Relaxed point defects in Ga12P7SbAs4 (Cm)

Each is one defect in a periodic cell, named by the atoms that it adds and removes. Nearby atoms may have rearranged, and its site needn't be the most stable one. Unless it was free, the lattice is the bulk crystal's, which may come from another functional.

One interstitial As atom (As13Ga36P21Sb3, charge +3), loosely relaxed in r2SCAN+rVV10:
73
Lattice="0 11.7476 0 10.1773 5.8738 -0.0022 0.0028 0 -12.9351" pbc="T T T"
Ga 5.74 9.804 -12.925
Ga 2.206 11.767 -12.916
Ga 5.75 13.73 -12.926
P 2.315 4.012 -10.579
P 5.461 5.892 -10.635
P 2.306 7.765 -10.576
Sb 9.044 7.924 -10.534
P 5.606 9.802 -10.544
P 2.256 11.763 -10.502
Sb 9.021 11.771 -10.546
P 5.618 13.717 -10.544
Sb 9.034 15.623 -10.529
Ga 4.502 3.895 -9.809
Ga 4.496 7.879 -9.802
Ga 4.515 11.762 -9.783
Ga 1.394 2.115 -9.664
Ga 1.246 5.882 -9.619
Ga 7.472 5.877 -9.641
Ga 1.394 9.658 -9.65
Ga 7.68 9.862 -9.473
Ga 7.684 13.675 -9.465
As 9.92 5.911 -8.79
As 4.521 3.902 -7.368
As 4.521 7.885 -7.368
P 1.134 1.952 -7.28
P 1.115 5.876 -7.27
P 1.141 9.797 -7.27
As 4.54 11.769 -7.34
P 7.998 5.875 -7.224
P 7.907 9.83 -7.164
P 7.913 13.694 -7.158
Ga 2.242 3.966 -6.475
Ga 5.559 5.893 -6.507
Ga 2.236 7.792 -6.471
Ga 2.276 11.753 -6.462
Ga 9.061 7.924 -6.386
Ga 5.674 9.824 -6.441
Ga 9.068 11.759 -6.407
Ga 5.677 13.711 -6.443
Ga 9.069 15.597 -6.392
As 2.257 3.926 -4.052
As 5.695 5.883 -4.096
As 2.251 7.837 -4.048
P 9.079 7.85 -4.027
As 5.667 9.811 -4.033
P 9.062 11.75 -4.032
As 2.254 11.758 -4.038
As 5.674 13.703 -4.034
P 9.082 15.658 -4.033
Ga 7.986 5.878 -3.304
Ga 7.959 9.796 -3.251
Ga 7.967 13.71 -3.257
Ga 1.117 1.969 -3.206
Ga 4.543 3.919 -3.244
Ga 1.092 5.881 -3.222
Ga 4.539 7.843 -3.245
Ga 1.116 9.801 -3.206
Ga 4.521 11.76 -3.184
P 1.126 5.89 -0.855
P 7.919 5.892 -0.933
P 7.935 9.805 -0.876
P 7.943 13.736 -0.884
P 1.149 1.972 -0.828
As 4.523 3.922 -0.808
As 4.522 7.861 -0.81
P 1.153 9.809 -0.828
As 4.531 11.77 -0.749
Ga 9.063 7.82 -0.253
Ga 9.053 11.768 -0.205
Ga 9.07 15.713 -0.249
Ga 5.711 5.893 -0.077
Ga 2.2 3.95 -0.03
Ga 2.202 7.831 -0.029

One interstitial As atom (As13Ga36P21Sb3, charge -1), loosely relaxed in r2SCAN+rVV10:
73
Lattice="0 11.7476 0 10.1773 5.8738 -0.0022 0.0028 0 -12.9351" pbc="T T T"
Ga 5.713 5.862 -12.901
Ga 5.746 9.79 -12.923
Ga 2.175 11.753 -12.896
Ga 5.728 13.696 -12.876
P 2.411 8.074 -10.739
P 2.28 3.945 -10.588
P 5.697 9.83 -10.552
P 5.594 5.873 -10.521
Sb 9.011 7.842 -10.506
P 2.271 11.816 -10.519
Sb 9.149 11.78 -10.491
P 5.622 13.697 -10.504
Sb 9.014 15.672 -10.543
Ga 1.503 6.116 -9.904
Ga 4.473 3.902 -9.79
Ga 4.566 7.893 -9.845
Ga 4.505 11.73 -9.819
Ga 1.268 9.848 -9.685
Ga 1.25 2.023 -9.602
Ga 7.721 5.873 -9.545
Ga 7.796 9.841 -9.506
Ga 7.757 13.687 -9.546
P 2.272 6.074 -7.764
As 0.399 4.756 -7.517
As 4.551 7.857 -7.391
As 4.518 11.683 -7.359
P 1.084 1.647 -7.265
As 4.388 3.821 -7.324
P 1.053 9.751 -7.323
P 7.824 5.803 -7.208
P 7.851 9.694 -7.173
P 7.893 13.659 -7.198
Ga 5.561 5.809 -6.542
Ga 9.01 7.734 -6.47
Ga 2.229 7.949 -6.54
Ga 5.671 9.74 -6.489
Ga 2.232 11.568 -6.511
Ga 5.646 13.67 -6.514
Ga 8.995 15.623 -6.474
Ga 2.109 3.549 -6.361
Ga 8.88 11.696 -6.316
As 5.624 5.836 -4.105
As 2.205 7.814 -4.101
P 9.032 7.802 -4.067
As 5.632 9.771 -4.063
As 2.231 11.712 -4.072
As 5.636 13.662 -4.071
P 9.02 15.64 -4.078
As 2.228 3.865 -3.983
P 8.991 11.735 -3.98
Ga 7.918 5.855 -3.293
Ga 4.502 7.799 -3.264
Ga 7.921 9.749 -3.254
Ga 1.054 1.905 -3.197
Ga 4.527 3.877 -3.203
Ga 1.054 5.855 -3.242
Ga 1.054 9.78 -3.243
Ga 4.497 11.718 -3.191
Ga 7.911 13.702 -3.243
P 1.135 5.894 -0.862
P 7.895 5.878 -0.918
P 1.09 9.827 -0.885
P 7.936 9.799 -0.895
P 7.905 13.709 -0.888
P 1.096 1.943 -0.832
As 4.522 3.898 -0.773
As 4.552 7.829 -0.838
As 4.502 11.745 -0.759
Ga 9.015 7.826 -0.161
Ga 9.052 11.764 -0.155
Ga 9.016 15.67 -0.193
Ga 2.221 7.903 -0.122
Ga 2.186 3.905 -0.012

One interstitial As atom (As13Ga36P21Sb3, charge -3), relaxed in r2SCAN+rVV10:
73
Lattice="0 11.7476 0 10.1773 5.8738 -0.0022 0.0028 0 -12.9351" pbc="T T T"
Ga 2.315 3.898 -12.921
Ga 5.834 5.867 -12.91
Ga 2.021 7.938 -12.918
Ga 5.958 13.661 -12.921
Ga 9.599 16.517 -12.828
Ga 1.54 11.743 -12.668
Sb 9.081 7.803 -10.574
P 5.677 9.777 -10.554
Sb 9.066 11.712 -10.573
P 2.346 3.935 -10.519
P 5.676 5.867 -10.519
P 2.273 7.883 -10.523
P 5.656 13.695 -10.531
Sb 8.995 15.622 -10.494
P 2.296 11.766 -10.444
Ga 4.526 7.835 -9.86
Ga 4.571 3.913 -9.799
Ga 4.55 11.734 -9.849
Ga 1.307 5.897 -9.662
Ga 1.311 1.992 -9.623
Ga 7.798 9.749 -9.553
Ga 1.239 9.818 -9.576
Ga 7.791 5.863 -9.505
Ga 7.748 13.635 -9.533
As 4.535 7.845 -7.374
As 4.567 11.758 -7.378
P 1.158 2.009 -7.27
As 4.576 3.926 -7.343
P 1.17 5.89 -7.284
P 7.946 5.918 -7.175
P 1.156 9.825 -7.22
P 7.947 9.799 -7.199
P 7.971 13.705 -7.201
Ga 2.276 3.944 -6.478
Ga 5.697 5.905 -6.464
Ga 2.251 7.851 -6.465
Ga 5.69 9.797 -6.472
Ga 9.108 11.748 -6.456
Ga 2.275 11.812 -6.473
Ga 5.723 13.703 -6.48
Ga 9.104 7.861 -6.436
Ga 9.076 15.692 -6.449
P 9.114 7.816 -4.062
As 2.246 11.676 -4.058
P 9.115 11.715 -4.08
As 5.668 13.693 -4.067
P 9.041 15.639 -4.09
As 2.296 3.896 -4.04
As 5.672 5.906 -4.04
As 2.257 7.817 -4.031
As 5.667 9.784 -4.042
Ga 7.99 5.856 -3.291
Ga 7.983 9.771 -3.309
Ga 7.961 13.653 -3.3
Ga 1.167 1.911 -3.204
Ga 4.583 3.919 -3.179
Ga 1.142 5.848 -3.173
Ga 4.521 7.847 -3.099
Ga 4.529 11.748 -3.133
Ga 1.004 9.681 -3.029
As 2.557 10.105 -1.118
P 7.928 9.807 -0.964
P 8.091 13.615 -0.964
P 10.103 14.589 -1
P 7.963 6.008 -0.95
P 1.175 2.035 -0.83
P 1.23 5.787 -0.81
As 4.659 3.882 -0.741
As 4.545 7.76 -0.668
As 4.598 11.811 -0.717
Ga 9.067 7.948 -0.259
Ga 9.111 11.653 -0.256
Ga 5.761 9.796 -0.029

One interstitial As atom (As13Ga36P21Sb3, charge +2, atomic moments summing to 0.6 μB), loosely relaxed in r2SCAN+rVV10:
73
Lattice="0 11.7476 0 10.1773 5.8738 -0.0022 0.0028 0 -12.9351" pbc="T T T"
Ga 5.756 9.794 -12.911
Ga 5.766 13.73 -12.917
P 2.328 4.017 -10.569
P 5.527 5.884 -10.617
P 2.316 7.778 -10.558
P 2.392 11.762 -10.561
Sb 9.077 7.901 -10.534
P 5.656 9.769 -10.533
Sb 9.026 11.785 -10.547
P 5.661 13.734 -10.537
Sb 9.055 15.683 -10.524
Ga 4.522 3.912 -9.801
Ga 4.515 7.85 -9.794
Ga 4.605 11.755 -9.806
Ga 1.465 2.057 -9.705
Ga 1.424 9.729 -9.688
Ga 1.251 5.89 -9.617
Ga 7.511 5.911 -9.518
Ga 7.735 9.85 -9.478
Ga 7.736 13.721 -9.478
As 10.031 5.948 -8.825
As 4.484 3.909 -7.355
As 4.492 7.856 -7.352
As 4.532 11.759 -7.355
P 1.1 1.933 -7.3
P 1.1 5.878 -7.266
P 1.108 9.808 -7.292
P 7.805 5.885 -7.159
P 7.903 9.82 -7.165
P 7.904 13.712 -7.165
Ga 2.21 3.946 -6.489
Ga 2.208 7.817 -6.481
Ga 5.657 9.802 -6.467
Ga 2.258 11.747 -6.472
Ga 5.659 13.716 -6.47
Ga 5.545 5.875 -6.427
Ga 8.998 7.861 -6.419
Ga 9.049 11.765 -6.418
Ga 9.014 15.663 -6.425
As 2.228 3.917 -4.058
As 5.662 9.791 -4.051
As 5.667 13.711 -4.054
As 5.626 5.882 -4.024
As 2.223 7.841 -4.049
P 9.056 7.832 -4.045
As 2.261 11.753 -4.041
P 9.042 11.752 -4.04
P 9.06 15.675 -4.05
Ga 7.941 5.877 -3.3
Ga 7.954 9.786 -3.26
Ga 7.959 13.723 -3.266
Ga 1.093 1.956 -3.218
Ga 4.507 3.901 -3.22
Ga 1.072 5.878 -3.224
Ga 4.501 7.854 -3.214
Ga 1.093 9.807 -3.21
Ga 4.545 11.752 -3.206
P 1.129 5.887 -0.853
P 7.915 5.891 -0.929
P 7.945 9.795 -0.884
P 7.953 13.743 -0.892
P 1.152 1.966 -0.838
As 4.518 3.911 -0.791
As 4.515 7.864 -0.786
P 1.156 9.811 -0.83
As 4.57 11.764 -0.773
Ga 9.069 7.81 -0.238
Ga 9.052 11.767 -0.206
Ga 9.072 15.72 -0.229
Ga 5.711 5.887 -0.057
Ga 2.197 3.943 -0.016
Ga 2.197 7.832 -0.005
Ga 2.245 11.766 -0.016

One interstitial As atom (As13Ga36P21Sb3, charge -2, atomic moments summing to 0.6 μB), loosely relaxed in r2SCAN+rVV10:
73
Lattice="0 11.7476 0 10.1773 5.8738 -0.0022 0.0028 0 -12.9351" pbc="T T T"
Ga 2.328 3.901 -12.901
Ga 5.885 5.881 -12.895
Ga 1.893 7.839 -12.861
Ga 5.921 13.717 -12.891
Ga 9.78 16.54 -12.92
Ga 1.894 11.796 -12.742
Sb 9.079 7.837 -10.56
Sb 9.058 11.729 -10.568
Sb 9.036 15.69 -10.556
P 2.353 3.932 -10.509
P 5.685 5.88 -10.515
P 2.259 7.861 -10.505
P 5.656 9.792 -10.539
P 5.663 13.71 -10.513
P 2.31 11.771 -10.427
Ga 4.523 7.836 -9.858
Ga 4.577 3.926 -9.79
Ga 4.554 11.749 -9.803
Ga 1.309 1.996 -9.615
Ga 1.294 5.876 -9.645
Ga 1.244 9.814 -9.573
Ga 7.783 13.692 -9.566
Ga 7.804 5.887 -9.51
Ga 7.777 9.776 -9.547
As 4.535 7.847 -7.375
P 1.158 1.996 -7.259
As 4.572 3.933 -7.337
P 1.156 5.871 -7.277
As 4.547 11.762 -7.343
P 7.952 5.921 -7.182
P 1.153 9.807 -7.219
P 7.931 9.804 -7.197
P 7.963 13.718 -7.223
Ga 2.274 3.935 -6.475
Ga 5.706 5.908 -6.47
Ga 2.25 7.825 -6.482
Ga 5.679 9.8 -6.462
Ga 2.249 11.787 -6.457
Ga 9.091 11.754 -6.464
Ga 5.718 13.709 -6.483
Ga 9.07 15.692 -6.459
Ga 9.099 7.868 -6.44
As 2.282 7.785 -4.054
P 9.106 7.837 -4.063
P 9.105 11.724 -4.082
As 5.642 13.678 -4.062
P 9.013 15.637 -4.101
As 2.301 3.893 -4.038
As 5.69 5.898 -4.043
As 5.652 9.805 -4.029
As 2.197 11.663 -4.03
Ga 8.003 5.874 -3.288
Ga 7.972 9.785 -3.306
Ga 7.94 13.65 -3.311
Ga 1.152 1.929 -3.203
Ga 4.588 3.922 -3.181
Ga 1.135 5.843 -3.188
Ga 4.549 7.839 -3.117
Ga 0.986 9.621 -3.092
Ga 4.471 11.747 -3.128
As 2.548 9.874 -1.138
P 7.893 9.804 -0.956
P 8.045 13.588 -0.967
P 10.055 14.542 -1.032
P 8.034 6.013 -0.94
P 1.187 2.049 -0.827
P 1.192 5.744 -0.819
As 4.662 3.925 -0.74
As 4.552 7.773 -0.687
As 4.548 11.861 -0.69
Ga 9.076 7.968 -0.236
Ga 9.08 11.633 -0.242
Ga 5.718 9.814 -0.005

One interstitial Sb atom (As12Ga36P21Sb4, charge +1), loosely relaxed in r2SCAN+rVV10:
73
Lattice="0 11.7476 0 10.1773 5.8738 -0.0022 0.0028 0 -12.9351" pbc="T T T"
Ga 5.728 5.863 -12.914
Ga 5.711 9.784 -12.932
Ga 2.167 11.75 -12.903
Ga 5.748 13.669 -12.9
P 2.357 3.851 -10.627
P 2.354 8.014 -10.642
P 5.59 9.818 -10.566
P 5.607 5.873 -10.535
Sb 8.994 7.892 -10.535
P 2.246 11.78 -10.516
Sb 9.113 11.824 -10.476
P 5.652 13.65 -10.527
Sb 8.993 15.713 -10.538
Ga 1.642 5.966 -9.921
Ga 4.56 3.872 -9.838
Ga 4.542 7.855 -9.823
Ga 4.471 11.742 -9.805
Ga 1.236 1.979 -9.637
Ga 1.223 9.841 -9.643
Ga 7.723 5.926 -9.544
Ga 7.655 9.837 -9.54
Ga 7.745 13.752 -9.506
Sb 0.102 4.663 -8.009
P 2.25 5.949 -7.617
As 4.675 3.782 -7.38
As 4.492 7.784 -7.374
As 4.475 11.72 -7.353
P 1.09 1.961 -7.254
P 1.074 9.831 -7.284
P 7.898 5.831 -7.209
P 7.662 9.667 -7.17
P 7.934 13.678 -7.183
Ga 2.466 3.79 -6.454
Ga 5.665 5.829 -6.508
Ga 2.199 7.961 -6.472
Ga 2.195 11.746 -6.473
Ga 5.726 13.597 -6.461
Ga 8.968 7.786 -6.432
Ga 5.49 9.726 -6.443
Ga 9.03 15.641 -6.425
Ga 8.745 11.664 -6.315
As 5.644 5.857 -4.087
As 2.208 7.831 -4.052
P 9.028 7.809 -4.052
As 2.251 3.901 -4.047
As 5.611 9.781 -4.034
As 2.222 11.731 -4.047
P 9.011 11.708 -4
As 5.653 13.662 -4.045
P 9.026 15.639 -4.046
Ga 7.929 5.854 -3.273
Ga 7.911 9.747 -3.253
Ga 1.064 1.937 -3.231
Ga 4.543 3.897 -3.223
Ga 1.073 5.86 -3.242
Ga 4.502 7.802 -3.231
Ga 1.053 9.792 -3.211
Ga 4.487 11.734 -3.179
Ga 7.935 13.682 -3.237
P 1.104 1.94 -0.86
P 1.156 5.853 -0.854
P 7.909 5.857 -0.911
P 1.096 9.805 -0.851
P 7.908 9.767 -0.891
P 7.939 13.666 -0.871
As 4.562 3.886 -0.794
As 4.523 7.814 -0.804
As 4.49 11.743 -0.756
Ga 9.026 7.808 -0.189
Ga 9.077 11.691 -0.204
Ga 9.022 15.65 -0.188
Ga 2.232 3.865 -0.062
Ga 2.197 7.866 -0.069

One interstitial Sb atom (As12Ga36P21Sb4, charge +3), relaxed in r2SCAN+rVV10:
73
Lattice="0 11.7476 0 10.1773 5.8738 -0.0022 0.0028 0 -12.9351" pbc="T T T"
Ga 2.199 3.922 -12.922
Ga 5.747 5.881 -12.913
Ga 5.74 13.705 -12.918
Sb 9.013 7.758 -10.573
P 2.344 7.945 -10.597
P 5.502 9.781 -10.625
P 2.347 11.617 -10.594
Sb 9.017 11.849 -10.563
P 2.267 3.917 -10.499
P 5.616 5.864 -10.534
P 5.609 13.696 -10.538
Sb 9.023 15.68 -10.545
Ga 4.523 3.908 -9.779
Ga 4.523 7.804 -9.8
Ga 4.527 11.759 -9.795
Ga 1.403 1.728 -9.698
Ga 1.394 6.086 -9.695
Ga 1.244 9.778 -9.614
Ga 7.517 9.803 -9.638
Ga 7.695 5.833 -9.478
Ga 7.692 13.778 -9.485
Sb 10.096 9.782 -8.726
As 4.533 7.813 -7.359
As 4.537 11.773 -7.359
P 1.165 1.923 -7.251
As 4.557 3.921 -7.339
P 1.164 5.891 -7.254
P 1.12 9.779 -7.266
P 7.915 5.852 -7.166
P 7.925 9.789 -7.182
P 7.912 13.741 -7.171
Ga 2.273 7.898 -6.454
Ga 5.582 9.787 -6.474
Ga 2.268 11.664 -6.455
Ga 2.316 3.913 -6.426
Ga 5.683 5.87 -6.443
Ga 9.047 7.755 -6.372
Ga 9.048 11.835 -6.373
Ga 5.682 13.719 -6.44
Ga 9.069 15.667 -6.409
As 5.681 9.785 -4.069
As 2.255 3.912 -4.013
As 5.67 5.858 -4.036
As 2.259 7.832 -4.038
P 9.074 7.815 -4.02
As 2.255 11.739 -4.037
P 9.073 11.756 -4.019
As 5.667 13.711 -4.034
P 9.062 15.657 -4.038
Ga 7.96 5.86 -3.257
Ga 7.975 9.786 -3.297
Ga 7.957 13.71 -3.253
Ga 1.111 1.951 -3.202
Ga 4.53 3.912 -3.178
Ga 1.11 5.876 -3.203
Ga 4.544 7.819 -3.23
Ga 1.087 9.785 -3.221
Ga 4.542 11.747 -3.232
P 7.932 5.884 -0.891
P 1.123 9.79 -0.858
P 7.925 9.801 -0.929
P 7.928 13.72 -0.886
P 1.153 1.958 -0.826
P 1.144 5.879 -0.826
As 4.533 7.824 -0.801
As 4.53 11.76 -0.803
As 4.53 3.923 -0.742
Ga 9.063 7.857 -0.271
Ga 9.056 11.744 -0.257
Ga 9.051 15.675 -0.203
Ga 5.721 9.793 -0.065
Ga 2.208 7.854 -0.046
Ga 2.209 11.726 -0.044

One interstitial Sb atom (As12Ga36P21Sb4, charge -1), loosely relaxed in r2SCAN+rVV10:
73
Lattice="0 11.7476 0 10.1773 5.8738 -0.0022 0.0028 0 -12.9351" pbc="T T T"
Ga 5.712 5.863 -12.891
Ga 5.739 9.789 -12.923
Ga 2.168 11.738 -12.885
Ga 5.719 13.691 -12.865
P 2.421 8.13 -10.782
P 2.27 3.959 -10.608
P 5.689 9.838 -10.554
P 5.587 5.881 -10.512
Sb 9.007 7.851 -10.49
P 2.255 11.828 -10.508
Sb 9.128 11.798 -10.513
P 5.604 13.703 -10.498
Sb 9.005 15.677 -10.542
Ga 1.497 6.167 -9.987
Ga 4.456 3.915 -9.789
Ga 4.558 7.899 -9.841
Ga 4.493 11.732 -9.817
Ga 1.255 9.857 -9.682
Ga 1.246 2.046 -9.587
Ga 7.716 5.879 -9.542
Ga 7.781 9.854 -9.503
Ga 7.738 13.698 -9.544
P 2.453 6.117 -7.914
Sb 0.431 4.747 -7.584
As 4.606 7.898 -7.386
As 4.505 11.693 -7.356
As 4.402 3.844 -7.319
P 1.048 9.697 -7.324
P 1.107 1.614 -7.244
P 7.839 5.81 -7.207
P 7.864 9.715 -7.161
P 7.84 13.694 -7.195
Ga 2.272 7.907 -6.574
Ga 5.583 5.83 -6.537
Ga 9.02 7.736 -6.463
Ga 5.691 9.783 -6.469
Ga 2.225 11.513 -6.505
Ga 5.61 13.685 -6.497
Ga 8.988 15.623 -6.47
Ga 2.203 3.462 -6.29
Ga 8.828 11.777 -6.28
As 5.628 5.826 -4.102
As 2.198 7.778 -4.128
P 9.031 7.799 -4.062
As 5.623 9.763 -4.051
As 2.229 11.69 -4.07
As 5.631 13.65 -4.06
P 9.013 15.636 -4.077
P 8.973 11.732 -3.954
As 2.242 3.829 -3.93
Ga 7.919 5.854 -3.285
Ga 4.491 7.783 -3.275
Ga 1.052 9.754 -3.262
Ga 1.047 1.875 -3.181
Ga 4.543 3.868 -3.181
Ga 1.047 5.832 -3.245
Ga 7.91 9.738 -3.245
Ga 4.49 11.709 -3.181
Ga 7.902 13.705 -3.23
P 1.127 5.887 -0.862
P 7.893 5.877 -0.91
P 1.078 9.823 -0.904
P 7.928 9.79 -0.892
P 7.893 13.711 -0.881
P 1.091 1.926 -0.821
As 4.528 3.898 -0.76
As 4.554 7.824 -0.848
As 4.492 11.742 -0.752
Ga 2.22 7.909 -0.154
Ga 9.038 11.761 -0.169
Ga 9.012 15.666 -0.191
Ga 9.012 7.823 -0.148
Ga 2.186 3.893 -0.027

One interstitial Sb atom (As12Ga36P21Sb4, charge -3), relaxed in r2SCAN+rVV10:
73
Lattice="0 11.7476 0 10.1773 5.8738 -0.0022 0.0028 0 -12.9351" pbc="T T T"
Ga 2.325 3.885 -12.91
Ga 5.876 5.867 -12.902
Ga 1.952 7.845 -12.875
Ga 5.987 13.74 -12.883
Ga 9.602 16.465 -12.863
Ga 1.463 11.798 -12.567
Sb 9.085 7.804 -10.579
P 5.678 9.775 -10.562
Sb 9.062 11.705 -10.572
P 2.354 3.933 -10.515
P 5.691 5.86 -10.517
P 2.264 7.859 -10.502
P 5.666 13.705 -10.519
Sb 9.004 15.616 -10.501
P 2.292 11.781 -10.401
Ga 4.529 7.826 -9.875
Ga 4.563 11.735 -9.866
Ga 4.574 3.921 -9.788
Ga 1.305 2.011 -9.603
Ga 1.3 5.879 -9.645
Ga 7.795 9.744 -9.551
Ga 1.239 9.811 -9.57
Ga 7.806 5.861 -9.509
Ga 7.76 13.637 -9.527
As 4.54 7.85 -7.388
As 4.583 11.767 -7.397
P 1.154 2.029 -7.263
As 4.577 3.938 -7.338
P 1.167 5.887 -7.274
P 7.955 5.917 -7.18
P 1.166 9.834 -7.216
P 7.944 9.8 -7.196
P 7.976 13.704 -7.2
Ga 2.279 3.95 -6.464
Ga 5.705 5.916 -6.467
Ga 2.257 7.848 -6.475
Ga 5.686 9.803 -6.476
Ga 2.294 11.839 -6.495
Ga 5.726 13.714 -6.49
Ga 9.083 15.69 -6.462
Ga 9.104 7.864 -6.435
Ga 9.105 11.746 -6.45
P 9.119 7.814 -4.065
As 2.25 11.674 -4.091
P 9.105 11.717 -4.077
As 5.65 13.708 -4.082
P 8.983 15.638 -4.108
As 2.294 3.898 -4.028
As 5.654 5.935 -4.041
As 2.25 7.808 -4.045
As 5.666 9.795 -4.045
Ga 7.971 5.873 -3.3
Ga 7.984 9.766 -3.319
Ga 7.931 13.645 -3.303
Ga 1.177 1.898 -3.205
Ga 4.586 3.937 -3.183
Ga 1.131 5.851 -3.174
Ga 4.504 7.878 -3.076
Ga 0.93 9.663 -3.107
Ga 4.534 11.762 -3.139
Sb 2.599 10.102 -1.137
P 7.992 5.994 -0.963
P 7.932 9.78 -0.977
P 8.071 13.591 -0.968
P 10.08 14.526 -1.016
P 1.185 2.033 -0.824
P 1.206 5.746 -0.811
As 4.665 3.906 -0.742
As 4.712 11.876 -0.72
As 4.567 7.745 -0.644
Ga 9.077 7.937 -0.262
Ga 9.088 11.627 -0.253
Ga 5.777 9.799 -0.033

One interstitial Sb atom (As12Ga36P21Sb4, charge +2, atomic moments summing to 0.5 μB), loosely relaxed in r2SCAN+rVV10:
73
Lattice="0 11.7476 0 10.1773 5.8738 -0.0022 0.0028 0 -12.9351" pbc="T T T"
Ga 5.757 5.883 -12.911
Ga 5.75 13.699 -12.907
Sb 9.031 7.805 -10.55
P 2.334 7.944 -10.59
P 5.528 9.771 -10.619
P 2.336 11.635 -10.577
Sb 9.043 11.828 -10.556
P 2.364 3.919 -10.542
P 5.646 5.879 -10.534
P 5.642 13.667 -10.531
Sb 9.023 15.69 -10.547
Ga 4.585 3.903 -9.813
Ga 4.521 7.807 -9.806
Ga 4.526 11.736 -9.796
Ga 1.438 1.81 -9.711
Ga 1.458 6.027 -9.714
Ga 1.244 9.785 -9.615
Ga 7.524 9.83 -9.565
Ga 7.729 5.869 -9.491
Ga 7.728 13.764 -9.495
Sb 10.121 9.822 -8.678
As 4.564 3.906 -7.36
As 4.502 7.805 -7.36
As 4.508 11.746 -7.356
P 1.16 1.926 -7.265
P 1.161 5.894 -7.254
P 1.111 9.778 -7.265
P 7.915 5.86 -7.173
P 7.801 9.792 -7.156
P 7.912 13.726 -7.178
Ga 5.675 5.866 -6.468
Ga 2.258 7.889 -6.46
Ga 2.244 11.678 -6.454
Ga 5.672 13.689 -6.467
Ga 2.318 3.907 -6.442
Ga 9.016 7.797 -6.396
Ga 5.547 9.761 -6.422
Ga 9.011 11.784 -6.404
Ga 9.059 15.664 -6.421
As 5.668 5.87 -4.054
As 5.664 13.696 -4.053
As 2.268 3.91 -4.021
As 2.247 7.831 -4.04
P 9.066 7.828 -4.03
As 5.635 9.79 -4.021
As 2.239 11.74 -4.032
P 9.066 11.744 -4.034
P 9.053 15.657 -4.046
Ga 7.958 5.869 -3.267
Ga 7.949 9.787 -3.295
Ga 7.955 13.701 -3.266
Ga 1.101 1.958 -3.201
Ga 4.552 3.911 -3.195
Ga 1.103 5.869 -3.212
Ga 4.525 7.813 -3.208
Ga 1.077 9.785 -3.217
Ga 4.516 11.757 -3.202
P 7.94 5.894 -0.899
P 1.12 9.793 -0.855
P 7.923 9.799 -0.926
P 7.933 13.711 -0.895
P 1.154 1.961 -0.824
As 4.561 3.919 -0.764
P 1.149 5.876 -0.834
As 4.524 7.818 -0.787
As 4.521 11.764 -0.781
Ga 9.066 7.863 -0.24
Ga 9.06 11.738 -0.244
Ga 9.045 15.674 -0.203
Ga 5.72 9.79 -0.054
Ga 2.233 3.923 -0.007
Ga 2.198 7.855 -0.034
Ga 2.201 11.727 -0.018

One interstitial Sb atom (As12Ga36P21Sb4, charge -2, atomic moments summing to 0.5 μB), relaxed in r2SCAN+rVV10:
73
Lattice="0 11.7476 0 10.1773 5.8738 -0.0022 0.0028 0 -12.9351" pbc="T T T"
Ga 2.321 3.876 -12.89
Ga 5.846 5.878 -12.875
Ga 1.946 7.789 -12.859
Ga 5.993 13.775 -12.885
Ga 9.619 16.474 -12.871
Ga 1.526 11.776 -12.571
Sb 9.086 7.811 -10.563
Sb 9.06 11.708 -10.571
P 2.349 3.923 -10.502
P 5.679 5.875 -10.504
P 2.261 7.85 -10.495
P 5.665 9.786 -10.547
P 5.664 13.715 -10.519
Sb 9.011 15.62 -10.513
P 2.292 11.777 -10.384
Ga 4.523 7.836 -9.858
Ga 4.571 3.923 -9.784
Ga 4.558 11.748 -9.843
Ga 1.303 2.003 -9.58
Ga 1.294 5.866 -9.641
Ga 1.237 9.807 -9.568
Ga 7.785 9.751 -9.55
Ga 7.804 5.862 -9.517
Ga 7.761 13.639 -9.538
As 4.538 7.852 -7.38
As 4.561 11.768 -7.369
As 4.568 3.938 -7.336
P 1.16 5.865 -7.277
P 1.154 1.999 -7.235
P 7.951 5.915 -7.19
P 1.15 9.802 -7.215
P 7.941 9.797 -7.199
P 7.965 13.699 -7.212
Ga 2.274 3.935 -6.462
Ga 5.704 5.912 -6.477
Ga 2.254 7.821 -6.493
Ga 5.687 9.807 -6.478
Ga 9.1 11.744 -6.461
Ga 2.266 11.786 -6.476
Ga 5.72 13.717 -6.493
Ga 9.063 15.685 -6.477
Ga 9.095 7.859 -6.432
As 2.27 7.778 -4.068
P 9.109 7.817 -4.058
P 9.107 11.72 -4.084
As 5.653 13.717 -4.081
P 8.976 15.643 -4.124
As 2.294 3.889 -4.027
As 5.667 5.92 -4.05
As 5.672 9.808 -4.048
As 2.241 11.676 -4.045
Ga 7.974 5.875 -3.287
Ga 7.986 9.775 -3.314
Ga 7.939 13.646 -3.317
Ga 1.156 1.911 -3.196
Ga 4.582 3.941 -3.182
Ga 1.13 5.841 -3.184
Ga 0.946 9.63 -3.181
Ga 4.532 7.87 -3.126
Ga 4.551 11.772 -3.137
Sb 2.658 10.027 -1.153
P 10.114 14.562 -1.08
P 7.943 9.797 -0.97
P 8.085 13.623 -0.978
P 7.973 6.013 -0.94
P 1.195 2.02 -0.819
P 1.195 5.732 -0.814
As 4.649 3.93 -0.742
As 4.579 7.81 -0.689
As 4.697 11.917 -0.716
Ga 9.088 7.949 -0.243
Ga 9.081 11.649 -0.248
Ga 5.797 9.856 -0.011
